Relaxed structures: P4/mmm FePd(101) on P-3m1 MgAl2C2(0001)

6 cells of FePd(101) on 7 of MgAl2C2(0001), with [13-1] along [5-4-10]; the film is strained by −3.1% and −4.8% in the plane and +4.4% along its normal. The learned potential PET-MAD placed the film on the substrate, for up to three pairs of terminations. DFT then relaxed up to 6 Å on each side of the interface, with the rest of the substrate held and the rest of the film rigid, and the same atoms of each slab alone.

The interface (56 Al, 56 C, 36 Fe, 28 Mg and 36 Pd atoms), relaxed in r2SCAN+rVV10:
212
Lattice="-1.6831 8.7457 0 -6.7324 -5.8304 0 0 0 50.4" pbc="T T F"
Al -6.733 -1.94 7.588
Al -3.367 -1.94 7.588
Al -5.05 0.975 7.588
Al -1.684 0.975 7.588
Al -6.733 3.891 7.588
Al -3.367 3.891 7.588
Al -1.684 6.806 7.588
C -6.733 -3.885 8.02
C -5.05 -0.969 8.02
C -1.683 -0.969 8.02
C -6.733 1.946 8.02
C -3.367 1.946 8.02
C -5.05 4.861 8.02
C -1.683 4.861 8.02
Mg -6.732 -5.827 9.605
Mg -5.048 -2.911 9.605
Mg -6.732 0.004 9.605
Mg -3.365 0.004 9.605
Mg -5.048 2.919 9.605
Mg -1.682 2.919 9.605
Mg -3.365 5.834 9.605
C -6.732 -1.942 11.161
C -3.366 -1.942 11.161
C -5.049 0.973 11.161
C -1.682 0.973 11.161
C -6.732 3.888 11.161
C -3.365 3.888 11.161
C -1.682 6.803 11.161
Al -6.733 -3.886 11.623
Al -5.05 -0.971 11.623
Al -1.684 -0.971 11.623
Al -6.733 1.945 11.623
Al -3.367 1.945 11.623
Al -5.05 4.86 11.623
Al -1.684 4.86 11.623
Al -6.732 -1.943 13.354
Al -3.366 -1.944 13.354
Al -5.049 0.972 13.354
Al -1.683 0.972 13.354
Al -6.732 3.887 13.354
Al -3.366 3.887 13.354
Al -1.683 6.802 13.354
C -6.732 -3.887 13.819
C -5.049 -0.972 13.819
C -1.683 -0.972 13.819
C -6.732 1.944 13.819
C -3.366 1.944 13.819
C -5.049 4.859 13.819
C -1.683 4.859 13.819
Mg -5.049 -2.915 15.372
Mg -6.732 0 15.372
Mg -3.366 0 15.372
Mg 0 0 15.372
Mg -5.049 2.915 15.372
Mg -1.683 2.915 15.372
Mg -3.366 5.831 15.372
C -6.732 -1.943 16.926
C -3.366 -1.944 16.926
C -5.049 0.972 16.926
C -1.683 0.972 16.926
C -6.732 3.887 16.926
C -3.366 3.887 16.926
C -1.683 6.802 16.926
Al -6.732 -3.887 17.39
Al -5.049 -0.972 17.39
Al -1.683 -0.972 17.39
Al -6.732 1.944 17.39
Al -3.366 1.944 17.39
Al -5.049 4.859 17.39
Al -1.683 4.859 17.39
Al -6.732 -1.943 19.114
Al -3.366 -1.944 19.114
Al -5.049 0.972 19.114
Al -1.683 0.972 19.114
Al -6.732 3.887 19.114
Al -3.366 3.887 19.114
Al -1.683 6.802 19.114
C -6.732 -3.887 19.579
C -5.049 -0.972 19.579
C -1.683 -0.972 19.579
C -6.732 1.944 19.579
C -3.366 1.944 19.579
C -5.049 4.859 19.579
C -1.683 4.859 19.579
Mg -5.049 -2.915 21.133
Mg -6.732 0 21.133
Mg -3.366 0 21.133
Mg 0 0 21.133
Mg -5.049 2.915 21.133
Mg -1.683 2.915 21.133
Mg -3.366 5.831 21.133
C -6.732 -1.943 22.686
C -3.366 -1.944 22.686
C -5.049 0.972 22.686
C -1.683 0.972 22.686
C -6.732 3.887 22.686
C -3.366 3.887 22.686
C -1.683 6.802 22.686
Al -6.732 -3.887 23.151
Al -5.049 -0.972 23.151
Al -1.683 -0.972 23.151
Al -6.732 1.944 23.151
Al -3.366 1.944 23.151
Al -5.049 4.859 23.151
Al -1.683 4.859 23.151
Al -6.728 -1.954 24.885
Al -3.385 -1.936 24.887
Al -5.042 0.981 24.888
Al -1.692 0.974 24.872
Al -6.719 3.895 24.887
Al -3.37 3.871 24.886
Al -1.679 6.804 24.909
C -6.728 -3.893 25.344
C -5.061 -0.965 25.336
C -1.681 -0.978 25.346
C -3.364 1.937 25.299
C -5.049 4.864 25.324
C -6.738 1.951 25.388
C -1.675 4.861 25.359
Mg -3.471 5.75 26.834
Mg -6.607 -0.065 26.889
Mg -3.306 0.016 26.921
Mg -0.037 0.156 26.87
Mg -1.713 2.924 26.915
Mg -5.043 -2.928 27.01
Mg -5.049 2.886 26.971
C -3.336 3.885 28.218
C -3.331 -1.933 28.318
C -1.699 0.943 28.289
C -5.075 1.007 28.371
C -6.716 -1.942 28.556
C -6.704 3.925 28.636
Al -6.841 -3.945 29.042
Al -5.008 -0.909 28.951
Al -3.332 1.982 29.012
Al -4.87 4.907 28.978
Al -1.798 -0.887 29.119
Al -1.764 4.69 29.15
Al -6.652 1.948 29.19
C -1.764 6.777 29.687
Fe -6.514 4.423 30.717
Fe -6.479 -2.131 30.804
Pd -3.775 -1.803 30.852
Pd -5.478 0.199 31.245
Pd -2.203 3.063 31.258
Fe -2.962 0.593 31.415
Pd -3.939 4.954 31.386
Fe -1.402 5.597 31.401
Pd -0.464 1.188 31.492
Pd -7.226 2.108 31.549
Fe -4.713 2.576 31.477
Fe -2.978 7.4 31.522
Pd -5.1 -2.935 32.972
Pd -6.69 -0.928 33.442
Fe -4.174 -0.482 33.44
Pd -3.346 2.021 33.593
Fe -0.847 2.549 33.615
Pd -5.072 3.969 33.633
Fe -2.527 4.446 33.589
Fe -4.269 6.383 33.574
Pd -1.656 0.081 33.656
Fe -5.869 1.504 33.656
Fe -7.565 3.479 33.686
Pd -1.674 6.85 33.7
Fe -5.309 -1.389 35.706
Pd -6.137 -3.781 35.761
Pd -2.818 -0.91 35.813
Fe -6.996 0.544 35.833
Pd -4.48 1.032 35.812
Fe -3.642 3.465 35.83
Pd -1.098 3.976 35.796
Fe -5.336 5.43 35.794
Fe -1.961 1.532 35.872
Pd -6.166 2.989 35.864
Pd -2.822 5.885 35.853
Fe -1.973 8.323 35.895
Fe -6.445 -2.355 38.06
Pd -3.92 -1.869 38.06
Pd -5.603 0.074 38.06
Fe -3.079 0.56 38.06
Pd -0.554 1.046 38.06
Pd -7.287 2.018 38.06
Fe -4.762 2.503 38.06
Pd -2.237 2.989 38.06
Fe -6.445 4.447 38.06
Pd -3.92 4.933 38.06
Fe -1.396 5.419 38.06
Fe -3.079 7.362 38.06
Pd -5.081 -2.875 40.341
Pd -6.764 -0.931 40.341
Fe -4.24 -0.445 40.341
Pd -1.715 0.041 40.341
Fe -5.923 1.498 40.341
Pd -3.398 1.984 40.341
Fe -0.873 2.47 40.341
Fe -7.606 3.442 40.341
Pd -5.081 3.927 40.341
Fe -2.557 4.413 40.341
Fe -4.24 6.357 40.341
Pd -1.715 6.843 40.341
Pd -6.242 -3.88 42.621
Fe -5.4 -1.451 42.621
Pd -2.876 -0.965 42.621
Fe -7.083 0.493 42.621
Pd -4.559 0.979 42.621
Fe -2.034 1.465 42.621
Pd -6.242 2.922 42.621
Fe -3.717 3.408 42.621
Pd -1.193 3.894 42.621
Fe -5.4 5.352 42.621
Pd -2.876 5.837 42.621
Fe -2.034 8.267 42.621

The strained slab of P4/mmm FePd(101) alone (36 Fe and 36 Pd atoms), relaxed in r2SCAN+rVV10:
72
Lattice="-1.6831 8.7457 0 -6.7324 -5.8304 0 0 0 25.6" pbc="T T F"
Fe -6.156 -2.115 6.988
Fe -2.79 0.801 6.988
Fe -4.473 2.744 6.988
Fe -6.156 4.687 6.988
Fe -1.107 5.659 6.988
Fe -2.79 7.603 6.988
Pd -3.63 -1.62 7.364
Pd -5.313 0.324 7.364
Pd -0.264 1.296 7.364
Pd -6.996 2.268 7.364
Pd -1.947 3.239 7.364
Pd -3.63 5.183 7.364
Pd -5.275 -3.05 9.27
Pd -6.958 -1.107 9.27
Pd -1.909 -0.135 9.27
Pd -3.592 1.809 9.27
Pd -5.275 3.752 9.27
Pd -1.908 6.667 9.27
Fe -4.447 -0.625 9.614
Fe -6.13 1.318 9.614
Fe -1.081 2.29 9.614
Fe -7.813 3.262 9.614
Fe -2.764 4.234 9.614
Fe -4.447 6.177 9.614
Pd -6.34 -3.954 11.705
Fe -5.519 -1.545 11.68
Pd -2.974 -1.038 11.705
Fe -7.202 0.399 11.68
Pd -4.657 0.905 11.705
Fe -2.153 1.37 11.68
Pd -6.34 2.849 11.705
Fe -3.836 3.314 11.68
Pd -1.291 3.82 11.705
Fe -5.519 5.257 11.68
Pd -2.974 5.764 11.705
Fe -2.153 8.173 11.68
Fe -6.612 -2.495 13.94
Pd -4.088 -2.009 13.94
Pd -5.771 -0.066 13.94
Fe -3.246 0.42 13.94
Pd -0.722 0.906 13.94
Pd -7.454 1.878 13.94
Fe -4.929 2.364 13.94
Pd -2.405 2.85 13.94
Fe -6.612 4.307 13.94
Pd -4.088 4.793 13.94
Fe -1.563 5.279 13.94
Fe -3.246 7.223 13.94
Pd -5.249 -3.014 16.221
Pd -6.932 -1.071 16.221
Fe -4.407 -0.585 16.221
Pd -1.883 -0.099 16.221
Fe -6.09 1.359 16.221
Pd -3.566 1.844 16.221
Fe -1.041 2.33 16.221
Fe -7.773 3.302 16.221
Pd -5.249 3.788 16.221
Fe -2.724 4.274 16.221
Fe -4.407 6.217 16.221
Pd -1.882 6.703 16.221
Pd -6.41 -4.02 18.501
Fe -5.568 -1.59 18.501
Pd -3.043 -1.104 18.501
Fe -7.251 0.353 18.501
Pd -4.726 0.839 18.501
Fe -2.202 1.325 18.501
Pd -6.41 2.783 18.501
Fe -3.885 3.268 18.501
Pd -1.36 3.754 18.501
Fe -5.568 5.212 18.501
Pd -3.043 5.698 18.501
Fe -2.202 8.127 18.501
